Relaxed surfaces of Li5Au4 (P-3m1)

Miller indices refer to the conventional cell with roughly a = 4.3 Å, c = 7.9 Å. A slab's termination, or an adsorbate's site, needn't be the most stable one. Unless it was free, the lattice is the bulk crystal's, which may come from another functional.

A (11-20) slab with H added as an adsorbate (16 Au, 1 H and 20 Li atoms), relaxed in r2SCAN with the first 18 atoms held:
37
Lattice="7.5202 0 0 0 8.2308 0 0 0 20.7327" pbc="T T F"
Li 0 0 5.625
Li 4.917 1.41 5.639
Li 2.604 6.821 5.639
Li 2.247 3.818 5.804
Li 5.273 4.413 5.804
Au 2.338 1.189 6.001
Au 7.393 2.721 6.035
Au 0.127 5.509 6.035
Au 5.182 7.042 6.001
Au 3.888 2.746 7.806
Au 3.632 5.484 7.806
Au 6.272 0.853 7.91
Au 1.249 7.378 7.91
Li 3.76 0 8.041
Li 1.236 1.758 8.214
Li 6.336 3.494 8.203
Li 1.185 4.737 8.203
Li 6.284 6.473 8.214
Li 4.885 1.392 10.074
Li 2.376 6.374 10.072
Li 7.38 8.032 10.106
Li 4.832 4.273 10.2
Au 2.372 0.74 10.275
Au 7.34 5.261 10.329
Au 7.3 2.494 10.421
Li 2.165 3.474 10.416
Au 4.914 6.917 10.403
Au 3.686 2.413 12.162
Au 3.382 5.195 12.165
Au 1.076 7.103 12.209
Au 6.134 0.625 12.258
Li 3.608 7.937 12.52
Li 1.135 1.451 12.577
Li 6.128 6.104 12.852
Li 5.954 3.269 12.987
Li 0.98 4.622 13.045
H 6.846 4.615 13.686

A (11-20) slab with H added as an adsorbate (16 Au, 1 H and 20 Li atoms), relaxed in r2SCAN with the first 18 atoms held:
37
Lattice="7.5202 0 0 0 8.2308 0 0 0 20.7327" pbc="T T F"
Li 0 0 5.625
Li 4.917 1.41 5.639
Li 2.604 6.821 5.639
Li 2.247 3.818 5.804
Li 5.273 4.413 5.804
Au 2.338 1.189 6.001
Au 7.393 2.721 6.035
Au 0.127 5.509 6.035
Au 5.182 7.042 6.001
Au 3.888 2.746 7.806
Au 3.632 5.484 7.806
Au 6.272 0.853 7.91
Au 1.249 7.378 7.91
Li 3.76 0 8.041
Li 1.236 1.758 8.214
Li 6.336 3.494 8.203
Li 1.185 4.737 8.203
Li 6.284 6.473 8.214
Li 4.991 1.714 10.045
Li 2.461 3.427 10.035
Li 4.905 4.641 10.047
Li 2.505 6.422 10.024
Li 7.499 0.044 10.2
Au 2.544 0.783 10.337
Au 5.012 7.312 10.302
Au 7.353 5.488 10.427
Au 7.471 2.744 10.535
Au 3.588 2.718 12.168
Au 3.849 5.495 12.198
Au 1.406 7.038 12.219
Au 6.135 1.211 12.359
Li 1.454 4.408 12.449
Li 5.952 3.845 12.483
Li 1.202 1.422 12.574
Li 6.329 6.846 12.664
Li 3.811 8.208 12.679
H 5.571 0.174 13.585

A (11-20) slab with H added as an adsorbate (16 Au, 1 H and 20 Li atoms), relaxed in r2SCAN with the first 18 atoms held:
37
Lattice="7.5202 0 0 0 8.2308 0 0 0 20.7327" pbc="T T F"
Li 0 0 5.625
Li 4.917 1.41 5.639
Li 2.604 6.821 5.639
Li 2.247 3.818 5.804
Li 5.273 4.413 5.804
Au 2.338 1.189 6.001
Au 7.393 2.721 6.035
Au 0.127 5.509 6.035
Au 5.182 7.042 6.001
Au 3.888 2.746 7.806
Au 3.632 5.484 7.806
Au 6.272 0.853 7.91
Au 1.249 7.378 7.91
Li 3.76 0 8.041
Li 1.236 1.758 8.214
Li 6.336 3.494 8.203
Li 1.185 4.737 8.203
Li 6.284 6.473 8.214
Li 2.577 6.515 10.017
Li 4.979 1.858 10.058
Li 2.608 3.582 10.096
Li 4.968 4.755 10.063
Li 0.047 0.024 10.218
Au 2.542 0.903 10.329
Au 5.052 7.455 10.31
Au 0.184 2.759 10.38
Au 7.439 5.501 10.452
Au 6.12 1.267 12.215
Au 3.959 5.616 12.194
Au 1.47 7.05 12.229
Au 3.662 2.806 12.29
Li 6.056 3.89 12.351
Li 3.783 0.098 12.647
Li 6.411 6.904 12.61
Li 1.202 1.477 12.698
Li 1.667 4.425 12.82
H 2.376 2.706 13.52

A (11-20) slab with S added as an adsorbate (16 Au, 20 Li and 1 S atoms), relaxed in r2SCAN with the first 18 atoms held:
37
Lattice="7.5202 0 0 0 8.2308 0 0 0 20.7327" pbc="T T F"
Li 0 0 5.625
Li 4.917 1.41 5.639
Li 2.604 6.821 5.639
Li 2.247 3.818 5.804
Li 5.273 4.413 5.804
Au 2.338 1.189 6.001
Au 7.393 2.721 6.035
Au 0.127 5.509 6.035
Au 5.182 7.042 6.001
Au 3.888 2.746 7.806
Au 3.632 5.484 7.806
Au 6.272 0.853 7.91
Au 1.249 7.378 7.91
Li 3.76 0 8.041
Li 1.236 1.758 8.214
Li 6.336 3.494 8.203
Li 1.185 4.737 8.203
Li 6.284 6.473 8.214
Li 4.914 1.666 9.997
Li 2.501 6.452 10.05
Li 2.538 3.445 10.051
Li 4.972 4.589 10.116
Li 7.468 8.19 10.223
Au 7.392 5.449 10.3
Au 2.395 0.758 10.447
Au 0.079 2.706 10.422
Au 4.998 7.293 10.352
Au 3.794 5.451 12.146
Au 6.053 1.18 12.211
Au 3.696 2.701 12.17
Au 1.314 7.012 12.294
Li 1.502 4.22 12.527
Li 3.686 8.196 12.589
Li 1.102 1.367 12.674
Li 6.171 6.82 12.793
Li 6.103 3.912 12.931
S 0.137 5.456 13.817

A (11-20) slab (16 Au and 20 Li atoms), relaxed in r2SCAN with the first 18 atoms held:
36
Lattice="7.5202 0 0 0 8.2308 0 0 0 20.7327" pbc="T T F"
Li 0 0 5.625
Li 4.917 1.41 5.639
Li 2.604 6.821 5.639
Li 2.247 3.818 5.804
Li 5.273 4.413 5.804
Au 2.338 1.189 6.001
Au 7.393 2.721 6.035
Au 0.127 5.509 6.035
Au 5.182 7.042 6.001
Au 3.888 2.746 7.806
Au 3.632 5.484 7.806
Au 6.272 0.853 7.91
Au 1.249 7.378 7.91
Li 3.76 0 8.041
Li 1.236 1.758 8.214
Li 6.336 3.494 8.203
Li 1.185 4.737 8.203
Li 6.284 6.473 8.214
Li 4.996 1.756 10.026
Li 2.578 3.496 10.043
Li 4.942 4.735 10.043
Li 2.524 6.475 10.026
Li 0 0 10.201
Au 2.513 0.847 10.335
Au 5.007 7.384 10.335
Au 0.138 2.747 10.444
Au 7.382 5.484 10.444
Au 6.107 1.192 12.248
Au 3.634 2.718 12.212
Au 3.886 5.513 12.212
Au 1.414 7.039 12.248
Li 6.006 3.823 12.452
Li 1.514 4.408 12.452
Li 3.76 0 12.615
Li 1.169 1.405 12.618
Li 6.351 6.826 12.618
